Relaxed surfaces of TlCoTaW (I4/mmm)

Miller indices refer to the conventional cell with roughly a = 3.2 Å, c = 28.4 Å. A slab's termination, or an adsorbate's site, needn't be the most stable one. Unless it was free, the lattice is the bulk crystal's, which may come from another functional.

A (001) slab (4 Co, 4 Ta, 4 Tl and 4 W atoms), relaxed in r2SCAN:
16
Lattice="3.1655 0 0 0 6.3311 0 0 0 26.076" pbc="T T F"
Tl 0.006 0.011 7.236
Tl 3.132 3.177 7.236
Co 1.569 1.594 9.257
Co 1.569 4.76 9.257
Ta 3.152 0.011 10.565
Ta 3.151 3.177 10.565
W 1.569 1.594 12.28
W 1.569 4.76 12.28
W 3.152 0.012 13.803
W 3.151 3.177 13.803
Ta 1.569 1.595 15.518
Ta 1.569 4.76 15.518
Co 3.152 0.012 16.826
Co 3.152 3.177 16.826
Tl 1.588 1.595 18.848
Tl 1.55 4.76 18.848
